Relaxed structures from a DFT study of one H2O molecule in organosilicate glass (SiCOH) with one methyl group to each Si (modelled as Si22C22O33H66)

They can include metastable forms, forms that only their symmetry keeps from distorting, and reference structures, such as a clean host or a free molecule. Many lattices were held, and may come from another functional. Learned potentials proposed many of the starting structures, and made any amorphous part.

A cell of the film with one added H2O (22 C, 68 H, 34 O and 22 Si atoms), relaxed in r2SCAN+rVV10:
146
Lattice="11.7805 -0.0868 0.4694 -0.0951 12.0112 -0.5051 0.4679 -0.5009 11.1745" pbc="T T T"
O 1.081 5.604 0.136
O 10.908 7.248 0.207
O 0.926 10.673 0.304
H 7.882 9.455 0.561
C 10.613 0.276 0.658
H 11.096 1.258 0.665
Si 2.505 10.798 0.698
Si 2.568 5.7 0.814
H 2.715 1.222 0.941
H 10.178 3.54 0.968
H 5.556 8.85 1.034
C 8.724 8.918 1.01
H 9.309 5.071 1.121
H 7.215 11.73 1.126
O 7.145 2.752 1.227
O 2.829 7.26 1.169
H 8.316 8.045 1.529
H 4.189 0.567 1.633
H 10.292 0.057 1.682
C 3.097 0.496 1.665
C 9.616 4.171 1.666
H 9.178 9.58 1.751
H 5.682 7.323 1.915
O 2.798 9.782 1.931
C 5.3 8.349 1.973
H 2.572 3.591 2.107
H 0.889 1.871 2.192
Si 3.466 8.32 2.24
C 2.729 4.652 2.318
Si 8.152 3.312 2.393
H 6.047 0.593 2.488
H 10.304 4.485 2.458
H 6.345 10.942 2.465
C 6.862 -0.124 2.618
H 2.765 0.782 2.665
H 3.752 4.756 2.701
H 5.829 8.855 2.787
C 0.187 2.246 2.938
H 10.952 2.005 3.035
H 6.869 5.335 2.997
H 11.284 9.148 2.996
H 0.332 3.324 3.052
H 2.029 4.957 3.103
O 8.648 1.999 3.247
C 7.185 4.422 3.517
O 9.252 11.563 3.456
H 11.233 6.573 3.606
Si 8.09 0.575 3.788
H 9.848 8.525 3.848
H 6.288 3.914 3.886
C 10.739 9.153 3.947
C 3.038 7.838 3.973
H 1.959 7.69 4.099
H 3.532 6.9 4.245
H 3.46 11.201 4.181
O 11.4 5.885 4.265
H 7.78 4.713 4.389
H 4.714 0.51 4.503
Si 10.331 10.875 4.464
Si 0.328 1.419 4.563
H 3.368 8.6 4.688
H 11.389 8.716 4.713
H 7.562 8.881 4.929
O 11.801 -0.275 4.951
H 4.084 4.856 5.112
H 11.191 6.294 5.119
C 4.125 -0.05 5.234
O 7.391 0.792 5.244
O 1.806 1.597 5.202
H 0.944 4.646 5.367
H 1.442 9.896 5.424
H 6.714 10.364 5.39
H 4.725 11.457 5.408
H 5.564 5.515 5.835
C 7.223 9.479 5.784
O 10.986 1.98 6.001
O 9.69 10.897 5.972
C 4.601 5.045 6.058
Si 2.985 1.047 6.174
H 7.81 6.544 6.341
H 6.492 8.881 6.335
C 1.241 4.865 6.398
H 1.846 5.777 6.376
O 6.297 2.869 6.457
C 1.142 9.686 6.456
Si 7.244 1.578 6.641
H 4.001 5.753 6.634
H 1.31 8.623 6.649
H 1.868 4.04 6.747
O 3.721 2.371 6.756
Si 8.658 9.979 6.84
Si 4.881 3.479 6.984
H 11.847 9.785 7.004
O 8.665 2.044 7.212
H 8.303 5.159 7.322
O 9.495 8.686 7.342
O 2.335 0.244 7.432
Si 10.251 2.302 7.401
C 8.051 6.223 7.361
O 10.886 6.472 7.549
Si 2.047 10.792 7.616
O 6.539 0.586 7.72
O 10.413 3.894 7.682
Si 11.55 5.018 7.933
H 5.25 7.828 7.864
H 7.153 6.339 7.973
Si 9.484 7.198 7.993
O 3.515 10.179 7.983
O 8.167 10.829 8.146
H 10.752 0.254 8.649
O 4.959 3.79 8.576
H 1.48 7.718 8.564
C 10.916 1.325 8.8
H 11.992 1.484 8.93
H 2.802 6.572 8.872
C 5.395 8.197 8.884
H 7.685 3.789 8.953
O 1.22 11.032 8.992
Si 7.05 -0.177 9.065
H 6.473 8.267 9.072
Si 4.591 9.838 9.155
O 5.719 11.012 9.175
H 2.123 2.913 9.26
C 1.993 7.144 9.342
H 2.985 1.395 9.534
O 11.927 4.95 9.519
O 9.478 7.337 9.613
H 4.99 7.442 9.568
H 10.416 1.614 9.729
C 2.825 2.402 9.927
Si 4.398 3.353 10.043
C 7.974 3.742 10.004
H 2.443 7.849 10.045
H 9.067 3.706 10.051
O 7.584 0.885 10.158
Si 0.805 6.012 10.182
O 11.269 9.156 10.328
H 7.652 4.68 10.474
O 3.863 9.825 10.597
Si 12.132 10.473 10.749
Si 7.173 2.316 10.847
O 5.549 2.466 10.781
H 2.33 2.323 10.902
O 4.147 4.734 10.881
Si 10.359 7.915 10.86
H 10.191 -0.166 11.198

A cell of the film (22 C, 66 H, 33 O and 22 Si atoms), relaxed in r2SCAN+rVV10:
143
Lattice="11.7805 -0.0868 0.4694 -0.0951 12.0112 -0.5051 0.4679 -0.5009 11.1745" pbc="T T T"
O 1.077 5.552 0.008
O 0.855 10.749 0.276
C 10.46 0.203 0.534
H 10.902 1.204 0.545
Si 2.543 5.665 0.718
H 7.919 9.333 0.714
Si 2.439 10.807 0.66
H 5.471 8.942 0.884
H 2.809 1.229 0.959
H 10.224 3.602 1.146
O 2.79 7.222 1.087
C 8.796 8.794 1.084
H 7.252 11.689 1.09
O 7.21 2.716 1.207
H 9.305 5.106 1.254
H 10.105 -0.017 1.547
H 8.437 7.91 1.622
C 3.112 0.464 1.678
H 4.206 0.452 1.681
H 5.654 7.366 1.659
C 9.6 4.21 1.81
C 5.257 8.379 1.798
H 9.31 9.445 1.793
O 2.71 9.742 1.857
H 2.532 3.55 2.014
H 0.768 1.508 2.089
Si 3.435 8.302 2.133
C 2.687 4.612 2.225
H 6.073 0.577 2.41
Si 8.121 3.293 2.436
H 6.333 10.924 2.409
C 6.873 -0.152 2.567
H 10.233 4.538 2.642
H 3.707 4.714 2.618
H 5.812 8.841 2.621
H 2.773 0.757 2.674
C 0.143 2.043 2.805
H 0.417 3.101 2.785
H 10.885 1.876 2.951
H 1.992 4.909 3.018
H 6.737 5.264 2.957
H 11.277 9.051 3.104
O 8.617 1.983 3.293
O 9.239 11.527 3.444
C 7.046 4.362 3.5
Si 8.072 0.531 3.777
H 6.143 3.822 3.804
C 3.077 7.813 3.881
H 9.781 8.473 3.862
H 2.001 7.694 4.049
C 10.674 9.084 4.018
H 3.566 6.867 4.135
H 3.416 11.191 4.179
H 7.561 4.673 4.416
H 4.657 0.513 4.497
Si 0.264 1.365 4.501
Si 10.279 10.821 4.487
O 11.657 11.68 4.502
H 3.445 8.57 4.582
H 11.255 8.623 4.824
H 7.49 8.879 4.894
H 0.512 4.983 5.036
O 1.737 1.601 5.136
H 4.073 4.863 5.096
C 4.062 -0.043 5.228
O 7.339 0.713 5.221
H 1.336 9.904 5.362
H 6.628 10.353 5.356
H 4.657 11.483 5.42
C 7.136 9.468 5.749
O 10.915 2.009 5.875
C 1.017 5.009 6.009
H 5.435 5.581 5.975
H 1.672 5.886 6.017
O 9.597 10.89 5.975
Si 2.891 1.047 6.139
H 1.634 4.11 6.089
C 4.496 5.032 6.091
O 6.181 2.81 6.333
H 6.402 8.86 6.287
H 7.678 6.564 6.367
C 1.138 9.615 6.398
H 1.465 8.58 6.529
Si 7.176 1.565 6.578
O 3.602 2.374 6.745
H 3.799 5.66 6.652
Si 8.561 9.96 6.822
Si 4.809 3.437 6.95
H 11.834 9.555 7.021
O 8.591 2.104 7.102
Si 10.186 2.323 7.287
H 8.252 5.146 7.255
O 9.393 8.666 7.32
O 2.206 0.232 7.369
C 7.966 6.196 7.359
O 10.371 3.909 7.583
Si 1.974 10.776 7.557
O 6.501 0.611 7.707
O 10.807 6.5 7.657
Si 11.515 5.037 7.79
H 5.157 7.861 7.833
O 3.469 10.236 7.933
H 7.087 6.246 8.007
Si 9.376 7.196 8.009
O 8.068 10.798 8.134
H 10.733 0.251 8.482
O 4.991 3.692 8.543
H 1.469 7.707 8.475
C 10.845 1.323 8.673
H 11.908 1.523 8.842
H 2.847 6.647 8.848
C 5.36 8.26 8.832
O 1.127 10.98 8.925
H 7.746 3.796 8.957
H 6.445 8.354 8.95
Si 6.996 -0.161 9.051
Si 4.53 9.888 9.114
H 2.171 2.773 9.228
O 5.637 11.083 9.178
O 12.11 4.845 9.3
C 1.979 7.162 9.276
H 3.078 1.292 9.556
H 10.304 1.558 9.594
O 9.3 7.394 9.622
H 5.013 7.517 9.558
C 2.879 2.304 9.919
Si 4.425 3.3 10.019
C 8.023 3.742 10.012
Si 0.82 5.939 10.022
H 2.343 7.887 10.007
O 7.591 0.887 10.124
H 9.115 3.699 10.07
O 11.256 9.062 10.328
H 7.701 4.679 10.485
O 3.773 9.842 10.54
Si 12.051 10.436 10.696
Si 7.211 2.312 10.839
O 5.589 2.476 10.803
O 4.147 4.703 10.811
Si 10.315 7.829 10.825
H 2.375 2.233 10.889
H 10.066 -0.286 11.034
O 11.299 6.572 11.159

A cell of the film with one added H2O (22 C, 68 H, 34 O and 22 Si atoms), relaxed in r2SCAN+rVV10:
146
Lattice="11.9226 0.101 -0.072 0.0994 11.7058 -0.0318 -0.0716 -0.0326 11.9666" pbc="T T T"
O 2.252 3.636 0.13
O 0.769 1.442 0.25
O 6.181 0.194 0.373
Si 4.594 0.56 0.444
O 4.433 2.16 0.504
Si 3.751 3.616 0.771
Si 10.101 10.583 0.824
O 7.057 4.572 1.036
H 2.877 8.721 1.14
O 8.486 10.618 1.065
O 10.591 0.341 1.214
H 4.334 7.714 1.177
Si 11.768 1.414 1.513
H 0.383 5.472 1.49
H 2.746 6.985 1.462
H 7.929 7.523 1.485
H 8.427 2.02 1.575
C 3.356 7.875 1.647
Si 7.302 11.592 1.595
H 10.445 8.303 1.717
H 11.955 9.22 1.664
O 11.06 2.851 1.768
O 4.083 11.597 1.759
C 10.882 9.292 1.88
O 9.37 4.788 2.248
C 7.854 1.46 2.319
Si 7.807 5.205 2.325
C 7.627 7.035 2.416
C 3.762 4.003 2.562
C 0.185 5.302 2.554
H 6.584 7.303 2.61
H 7.034 2.104 2.654
Si 10.785 4.148 2.702
O 6.399 10.811 2.724
H 3.428 5.025 2.764
H 1.49 11.569 2.812
H 4.789 3.923 2.937
H 11.809 6.359 2.927
H 10.764 9.536 2.942
C 0.838 0.787 3.043
H 1.11 4.98 3.041
H 3.127 3.335 3.15
Si 4.833 11.099 3.132
H 8.514 1.279 3.175
H 8.228 7.451 3.232
H 1.563 1.559 3.324
Si 3.528 8.246 3.448
O 7.127 4.481 3.625
O 4.112 9.762 3.652
H 0.182 0.626 3.904
H 1.157 8.729 3.966
H 5.084 1.623 4.127
O 4.633 7.225 4.107
O 10.694 3.623 4.248
H 1.615 7.078 4.434
C 1.954 8.12 4.407
C 4.628 0.688 4.466
H 3.587 0.905 4.727
H 11.358 7.625 5.12
Si 7.192 4.754 5.227
O 1.993 4.487 5.291
H 5.146 0.372 5.377
H 2.093 8.452 5.443
O 6.66 6.26 5.515
H 9.633 7.407 5.507
H 2.679 5.079 5.64
Si 5.276 7.098 5.595
H 6.197 9.351 5.605
Si 10.139 3.895 5.747
O 8.75 4.733 5.681
H 5.161 3.499 5.846
H 1.204 4.631 5.837
C 10.623 7.615 5.929
H 6.609 2.486 5.989
H 0.184 11.401 6.049
H 9.295 1.61 6.084
C 6.215 3.495 6.145
H 1.938 11.25 6.171
C 5.639 8.749 6.332
H 10.603 8.612 6.381
O 11.2 4.864 6.535
O 4.191 6.222 6.468
H 4.723 9.293 6.588
C 9.894 2.32 6.665
C 1.041 11.586 6.704
H 1.028 0.961 6.887
H 10.838 1.832 6.919
H 6.265 3.713 7.217
Si 11.012 6.348 7.206
H 6.259 8.647 7.227
H 3.761 1.226 7.551
H 9.36 2.521 7.6
O 1.03 9.067 7.951
H 2.263 4.327 8.1
Si 3.938 6.129 8.083
O 0.496 6.513 8.058
H 4.817 11.564 8.114
H 3.899 3.677 8.223
H 8.316 11.251 8.183
O 9.81 6.281 8.306
Si 0.871 10.649 8.28
C 4.229 0.794 8.441
C 3.249 4.496 8.543
O 2.948 7.347 8.493
Si 1.382 7.693 8.744
H 5.012 1.482 8.778
O 5.368 6.389 8.803
O 11.345 11.012 8.904
O 9.985 8.771 9.097
O 7.664 7.563 9.21
O 2.049 11.033 9.329
C 8.539 11.263 9.255
Si 9.259 7.342 9.41
H 5.262 9.498 9.44
H 6.124 3.686 9.453
H 8.548 0.603 9.597
H 3.151 4.436 9.632
Si 10.068 10.311 9.63
H 11.211 2.936 9.717
Si 3 0.488 9.78
H 0.25 4.322 9.793
H 7.677 10.848 9.79
Si 6.21 7.275 9.876
O 2.182 1.854 10.103
H 7.786 3.815 10.053
C 6.749 3.618 10.348
C 5.375 8.848 10.313
C 11.802 3.607 10.351
C 1.143 7.854 10.562
H 6.692 2.594 10.734
H 4.375 8.667 10.717
H 0.144 8.189 10.848
H 1.859 8.597 10.933
H 11.133 4.03 11.107
C 9.643 6.726 11.103
H 1.357 6.905 11.07
H 5.947 9.4 11.068
O 3.857 11.658 11.087
Si 1.249 2.58 11.224
O 6.431 6.361 11.204
H 10.719 6.587 11.239
O 10.322 10.228 11.232
H 9.156 5.765 11.294
Si 6.173 4.812 11.629
O 4.574 4.659 11.902
H 9.292 7.43 11.861

A cell of the film with one added H2O (22 C, 68 H, 34 O and 22 Si atoms), relaxed in r2SCAN+rVV10:
146
Lattice="11.9226 0.101 -0.072 0.0994 11.7058 -0.0318 -0.0716 -0.0326 11.9666" pbc="T T T"
O 4.651 4.757 0.031
O 0.749 1.485 0.194
O 2.262 3.664 0.223
O 6.27 0.302 0.349
Si 4.684 0.641 0.369
O 4.472 2.22 0.557
O 1.633 10.366 0.624
Si 3.768 3.661 0.842
Si 10.163 10.575 0.883
H 2.448 10.805 0.923
O 7.124 4.565 0.986
O 8.532 10.65 1.033
H 4.186 7.423 1.116
H 2.684 8.379 1.12
O 10.639 0.34 1.282
H 7.974 7.513 1.438
Si 11.819 1.423 1.507
H 0.321 5.586 1.594
H 2.653 6.679 1.59
C 3.244 7.599 1.647
O 4.108 11.562 1.601
Si 7.353 11.612 1.582
H 8.471 2.033 1.696
O 11.11 2.863 1.776
H 10.355 8.305 1.822
H 11.91 9.166 1.805
C 10.837 9.273 1.99
O 9.388 4.768 2.289
Si 7.829 5.204 2.3
C 7.9 1.431 2.409
C 7.65 7.035 2.366
H 6.602 7.301 2.528
C 0.185 5.309 2.645
O 6.397 10.778 2.628
C 3.78 3.99 2.65
Si 10.801 4.126 2.743
H 7.084 2.055 2.786
H 3.468 5.009 2.893
C 0.959 0.868 3.016
H 1.905 1.418 2.984
H 4.807 3.88 3.02
H 1.147 4.952 3.025
H 10.683 9.541 3.042
Si 4.819 11.024 2.993
H 1.292 11.506 2.99
H 11.839 6.316 3.125
H 8.566 1.197 3.247
H 3.138 3.295 3.2
H 8.227 7.461 3.194
Si 3.532 8.129 3.387
O 4.078 9.674 3.419
O 7.1 4.5 3.585
H 0.452 1.126 3.953
H 4.964 1.542 4.048
O 4.717 7.207 4.048
H 1.187 8.592 4.008
O 10.719 3.569 4.277
C 4.568 0.572 4.364
C 2.03 8.064 4.467
H 1.729 7.026 4.645
H 3.524 0.714 4.659
H 11.332 7.592 5.063
H 5.129 0.255 5.25
Si 7.188 4.755 5.19
H 2.218 8.52 5.447
O 6.722 6.279 5.499
Si 5.341 7.127 5.548
H 9.608 7.384 5.459
H 6.289 9.38 5.508
O 8.738 4.675 5.64
H 5.117 3.568 5.809
Si 10.136 3.864 5.768
H 6.526 2.491 5.884
C 10.6 7.596 5.874
H 9.288 1.579 6.096
C 6.174 3.508 6.087
H 0.211 11.4 6.094
C 5.694 8.806 6.228
H 10.583 8.601 6.308
H 1.964 11.296 6.27
O 4.256 6.296 6.438
H 4.767 9.358 6.421
O 11.152 4.851 6.569
C 9.872 2.292 6.689
C 1.043 11.62 6.77
H 0.997 0.999 6.935
H 10.806 1.804 6.974
H 6.252 3.683 7.166
Si 10.993 6.356 7.179
H 6.266 8.739 7.159
H 3.56 1.321 7.424
H 9.313 2.498 7.609
H 4.601 11.611 7.894
H 2.263 4.409 7.958
Si 3.946 6.188 8.029
O 0.481 6.562 8.004
H 3.888 3.731 8.143
O 1.026 9.128 8.054
C 4.089 0.862 8.264
O 9.793 6.342 8.288
C 3.233 4.551 8.446
O 2.941 7.396 8.431
Si 0.849 10.706 8.358
H 8.273 11.327 8.379
H 4.934 1.51 8.524
Si 1.378 7.697 8.743
O 5.348 6.432 8.815
O 11.315 11.073 8.955
O 9.974 8.819 9.131
O 7.649 7.611 9.219
Si 9.246 7.383 9.409
O 1.993 11.147 9.44
C 8.532 11.296 9.443
H 5.928 3.704 9.476
H 3.085 4.472 9.528
H 5.266 9.554 9.491
Si 2.999 0.608 9.726
H 11.263 3.101 9.711
Si 10.077 10.337 9.717
H 8.548 0.622 9.825
H 0.327 4.465 9.841
H 7.637 3.879 9.907
Si 6.197 7.311 9.884
H 7.691 10.855 9.989
O 2.229 1.982 10.116
C 6.64 3.654 10.305
C 5.363 8.879 10.348
C 11.856 3.742 10.373
C 1.157 7.716 10.565
H 6.653 2.63 10.695
H 4.357 8.695 10.738
H 0.179 8.082 10.888
O 3.901 0.106 10.987
H 1.315 6.716 10.988
H 1.904 8.379 11.011
H 11.181 4.156 11.129
C 9.631 6.74 11.093
H 5.933 9.405 11.123
Si 1.267 2.666 11.244
O 6.426 6.389 11.207
H 10.704 6.574 11.214
H 9.121 5.791 11.284
O 10.434 10.209 11.299
Si 6.166 4.843 11.632
H 1.392 10.701 11.71
H 9.31 7.45 11.86

A cell of the film with one added H2O (22 C, 68 H, 34 O and 22 Si atoms), relaxed in r2SCAN+rVV10:
146
Lattice="11.9226 0.101 -0.072 0.0994 11.7058 -0.0318 -0.0716 -0.0326 11.9666" pbc="T T T"
O 4.616 4.72 -0.01
O 2.22 3.648 0.143
O 0.77 1.43 0.242
O 6.153 0.217 0.378
Si 4.566 0.582 0.445
O 4.404 2.182 0.528
Si 3.713 3.632 0.798
Si 10.062 10.594 0.813
O 7.048 4.585 1.059
H 3.008 8.735 1.122
O 8.451 10.627 1.08
O 10.551 0.362 1.173
H 4.588 7.94 1.196
H 3.113 6.985 1.378
Si 11.78 1.365 1.506
H 0.206 5.574 1.496
H 8.061 7.468 1.485
H 8.407 2.032 1.564
C 3.578 7.945 1.624
H 11.941 9.258 1.629
Si 7.271 11.611 1.602
H 10.442 8.327 1.726
O 11.133 2.816 1.839
O 4.052 11.61 1.756
C 10.873 9.322 1.871
C 7.838 1.477 2.316
O 9.331 4.647 2.348
Si 7.798 5.181 2.364
C 7.743 7.019 2.429
C 3.701 4.019 2.592
C 0.118 5.331 2.561
H 6.722 7.356 2.632
H 7.025 2.126 2.658
O 6.364 10.844 2.737
H 1.397 11.363 2.727
Si 10.794 4.106 2.752
H 3.373 5.048 2.777
H 1.105 5.017 2.912
H 10.778 9.575 2.933
C 0.851 0.631 2.989
H 4.725 3.946 2.977
H 11.758 6.345 3.023
Si 4.8 11.155 3.146
H 1.669 1.314 3.238
H 8.505 1.294 3.166
H 3.064 3.353 3.183
H 8.381 7.409 3.23
Si 3.64 8.274 3.44
O 7.044 4.522 3.656
O 4.074 9.832 3.703
H 1.213 8.522 3.847
H 0.231 0.524 3.885
H 5.094 1.69 4.101
O 4.8 7.33 4.113
O 10.822 3.604 4.319
C 2.045 8.004 4.337
H 1.803 6.938 4.39
C 4.616 0.77 4.453
H 3.583 1.019 4.722
H 0.791 3.097 4.957
H 11.523 7.578 5.183
O 1.684 2.975 5.323
Si 7.199 4.779 5.257
H 5.134 0.452 5.364
H 9.771 7.35 5.421
H 2.112 8.379 5.366
O 8.781 4.705 5.613
O 6.736 6.297 5.588
Si 5.381 7.19 5.628
H 6.368 9.421 5.63
Si 10.157 3.873 5.792
H 5.183 3.535 5.899
H 1.805 3.738 5.904
C 10.719 7.573 5.923
H 0.129 11.291 6.042
H 9.306 1.579 6.051
H 6.626 2.522 6.055
H 1.884 11.136 6.146
C 6.235 3.533 6.202
C 5.778 8.841 6.349
H 10.652 8.575 6.357
O 4.241 6.378 6.473
O 11.18 4.827 6.629
H 4.867 9.409 6.57
C 9.875 2.282 6.669
C 0.997 11.506 6.675
H 1 0.887 6.787
H 10.815 1.799 6.95
H 6.284 3.764 7.272
Si 11 6.329 7.251
H 6.368 8.739 7.265
H 3.676 1.202 7.514
H 9.305 2.461 7.587
H 3.789 3.695 7.903
H 2.178 4.433 8.031
O 0.987 9.046 8.014
Si 3.923 6.162 8.053
H 4.8 11.602 8.106
O 0.428 6.497 8.194
H 8.294 11.306 8.169
O 9.721 6.31 8.264
Si 0.837 10.638 8.289
C 4.177 0.82 8.41
C 3.216 4.498 8.375
O 2.902 7.326 8.538
H 4.934 1.552 8.714
Si 1.348 7.685 8.823
O 5.319 6.366 8.86
O 11.312 11.024 8.912
O 9.928 8.792 9.07
O 7.607 7.583 9.235
C 8.503 11.293 9.244
O 2.014 11.06 9.328
Si 9.205 7.363 9.391
H 5.189 9.484 9.432
H 6.031 3.696 9.503
H 3.208 4.305 9.454
H 8.51 0.624 9.612
Si 10.024 10.326 9.618
H 11.186 2.936 9.727
Si 2.97 0.514 9.767
H 0.2 4.336 9.827
H 7.633 10.867 9.757
Si 6.159 7.282 9.909
H 7.713 3.851 10.039
O 2.163 1.888 10.096
C 5.316 8.857 10.321
C 6.69 3.642 10.374
C 11.765 3.606 10.372
C 1.136 7.889 10.641
H 4.321 8.68 10.738
H 6.661 2.619 10.768
H 0.136 8.226 10.923
H 1.848 8.647 10.985
H 11.088 4.008 11.133
H 10.716 6.556 11.148
C 9.641 6.737 11.068
H 5.892 9.432 11.055
O 3.836 11.696 11.076
Si 1.228 2.589 11.228
O 6.402 6.386 11.247
H 1.358 6.956 11.173
O 10.261 10.22 11.222
H 9.124 5.797 11.287
Si 6.142 4.836 11.667
H 9.357 7.46 11.837

A cell of the film with one added H2O (22 C, 68 H, 34 O and 22 Si atoms), relaxed in r2SCAN+rVV10:
146
Lattice="11.9226 0.101 -0.072 0.0994 11.7058 -0.0318 -0.0716 -0.0326 11.9666" pbc="T T T"
O 4.6 4.744 -0.028
O 2.212 3.656 0.087
O 0.801 1.421 0.258
O 6.143 0.22 0.388
Si 4.56 0.595 0.469
O 4.401 2.197 0.484
Si 3.697 3.642 0.754
Si 10.059 10.597 0.791
O 10.539 0.376 1.112
O 7.005 4.6 1.074
H 3.002 8.784 1.143
O 8.447 10.632 1.062
H 4.571 7.962 1.204
H 3.081 7.032 1.394
Si 11.762 1.371 1.49
H 0.224 5.578 1.538
H 8.049 7.472 1.475
H 8.42 2.054 1.557
C 3.564 7.984 1.639
H 11.946 9.272 1.611
Si 7.29 11.633 1.589
H 10.443 8.353 1.749
O 11.129 2.833 1.794
O 4.082 11.68 1.823
C 10.882 9.348 1.864
C 7.856 1.493 2.307
O 9.317 4.648 2.3
Si 7.791 5.186 2.362
C 7.754 7.027 2.429
C 3.659 3.995 2.559
C 0.09 5.335 2.598
H 7.044 2.139 2.659
Si 10.771 4.095 2.743
H 6.746 7.378 2.669
H 3.302 5.007 2.769
O 6.404 10.855 2.753
H 1.345 11.365 2.754
H 10.791 9.639 2.917
C 0.776 0.623 3.008
H 4.676 3.927 2.962
H 1.062 5.036 2.999
H 11.696 6.347 3.044
H 3.023 3.287 3.103
H 8.524 1.292 3.153
H 8.431 7.402 3.207
Si 4.84 11.177 3.186
H 1.572 1.314 3.305
Si 3.644 8.3 3.458
O 7.046 4.532 3.663
O 4.112 9.851 3.723
H 0.105 0.496 3.864
H 1.228 8.604 3.889
H 7.853 10.365 4.032
O 4.801 7.343 4.115
H 5.129 1.702 4.175
O 10.747 3.561 4.285
H 1.781 6.998 4.403
C 2.051 8.059 4.365
C 4.69 0.763 4.523
O 8.648 10.463 4.584
H 3.658 0.966 4.829
H 8.883 9.568 4.86
H 11.451 7.599 5.148
Si 7.212 4.803 5.262
H 5.246 0.44 5.41
H 9.712 7.31 5.428
H 2.134 8.415 5.399
O 8.785 4.713 5.626
O 6.767 6.337 5.567
Si 5.387 7.191 5.629
H 6.308 9.465 5.699
Si 10.152 3.847 5.772
H 5.178 3.592 5.94
C 10.666 7.56 5.908
H 9.307 1.547 6.051
H 6.62 2.567 6.092
H 0.147 11.393 6.068
C 6.234 3.583 6.228
H 1.906 11.24 6.174
H 10.586 8.551 6.368
C 5.732 8.837 6.387
O 4.277 6.33 6.459
O 11.184 4.806 6.593
H 4.802 9.366 6.624
C 9.844 2.273 6.672
C 1.012 11.572 6.715
H 0.997 0.946 6.909
H 10.771 1.8 7.006
Si 10.997 6.301 7.218
H 6.299 3.829 7.293
H 6.324 8.729 7.301
H 3.788 1.175 7.589
H 9.238 2.473 7.562
H 2.263 4.357 7.842
Si 3.928 6.145 8.037
O 0.993 9.048 7.959
H 3.882 3.681 8.098
O 0.433 6.497 8.137
H 8.355 11.292 8.091
H 4.868 11.55 8.194
O 9.735 6.28 8.255
Si 0.852 10.63 8.29
C 3.208 4.494 8.378
C 4.247 0.768 8.497
O 2.909 7.331 8.472
H 5.001 1.485 8.84
Si 1.354 7.681 8.764
O 5.313 6.361 8.863
O 11.335 11.004 8.926
O 9.943 8.768 9.045
O 7.618 7.56 9.217
C 8.516 11.266 9.175
O 2.043 11.01 9.331
Si 9.219 7.34 9.374
H 5.198 9.482 9.408
H 6.036 3.691 9.51
H 3.005 4.397 9.45
H 8.501 0.593 9.562
Si 10.027 10.303 9.594
H 7.63 10.824 9.644
H 11.161 2.848 9.725
H 0.179 4.246 9.747
Si 2.983 0.466 9.803
Si 6.168 7.28 9.896
H 7.715 3.866 10.05
O 2.164 1.842 10.086
C 11.75 3.544 10.333
C 5.334 8.863 10.3
C 6.693 3.651 10.384
C 1.15 7.875 10.585
H 4.344 8.688 10.729
H 6.673 2.633 10.788
H 0.153 8.215 10.877
H 1.869 8.625 10.935
H 5.918 9.443 11.025
H 11.086 3.98 11.086
H 10.728 6.534 11.132
C 9.653 6.723 11.056
H 1.367 6.935 11.105
O 3.798 11.655 11.145
Si 1.225 2.562 11.206
O 6.405 6.399 11.246
O 10.232 10.194 11.202
H 9.131 5.788 11.284
Si 6.131 4.852 11.665
H 9.38 7.453 11.822
